Relaxed crystal structures

FeSn (P6/mmm), relaxed in r2SCAN:
{"group": "P6/mmm", "cell": {"a": 5.31, "c": 4.515}, "sites": [["Fe", "3f", 0.5, 0, 0], ["Sn", "1a", 0, 0, 0], ["Sn", "2d", "1/3", "2/3", 0.5]]}

ScCuSn (P63mc), relaxed in r2SCAN:
{"group": "P6_3mc", "cell": {"a": 4.379, "c": 6.892}, "sites": [["Sc", "2a", 0, 0, 0], ["Cu", "2b", "1/3", "2/3", 0.3355], ["Sn", "2b", "1/3", "2/3", 0.7316]]}

YCuSn (P63mc), relaxed in r2SCAN:
{"group": "P6_3mc", "cell": {"a": 4.512, "c": 7.318}, "sites": [["Y", "2a", 0, 0, 0], ["Cu", "2b", "1/3", "2/3", 0.3225], ["Sn", "2b", "1/3", "2/3", 0.7302]]}

LiScZn2Sn2 (P3m1), no spin, relaxed in r2SCAN:
{"group": "P3m1", "cell": {"a": 4.432, "c": 7.045}, "sites": [["Sc", "1a", 0, 0, 0], ["Li", "1a", 0, 0, 0.4957], ["Zn", "1b", "1/3", "2/3", 0.3261], ["Sn", "1b", "1/3", "2/3", 0.7136], ["Zn", "1c", "2/3", "1/3", 0.821], ["Sn", "1c", "2/3", "1/3", 0.2209]]}

LuCuSn (F-43m), relaxed in r2SCAN:
{"group": "F-43m", "cell": {"a": 6.341}, "sites": [["Lu", "4a", 0, 0, 0], ["Cu", "4c", 0.25, 0.25, 0.25], ["Sn", "4b", 0.5, 0.5, 0.5]]}

SnRuSe (Pmn21), relaxed in r2SCAN:
{"group": "Pmn2_1", "cell": {"a": 3.14, "b": 6.545, "c": 5.721}, "sites": [["Ru", "2a", 0, 0.7267, 0], ["Sn", "2a", 0, 0.1003, 0.1716], ["Se", "2a", 0, 0.3787, 0.8064]]}

SnOsSe (Pmn21), no spin, relaxed in r2SCAN:
{"group": "Pmn2_1", "cell": {"a": 3.152, "b": 6.557, "c": 5.716}, "sites": [["Os", "2a", 0, 0.7258, 0], ["Sn", "2a", 0, 0.0994, 0.1729], ["Se", "2a", 0, 0.3795, 0.8093]]}

SnRuS (Pmn21), relaxed in r2SCAN:
{"group": "Pmn2_1", "cell": {"a": 3.081, "b": 6.38, "c": 5.524}, "sites": [["Ru", "2a", 0, 0.7141, 0], ["Sn", "2a", 0, 0.1077, 0.1547], ["S", "2a", 0, 0.3787, 0.7977]]}
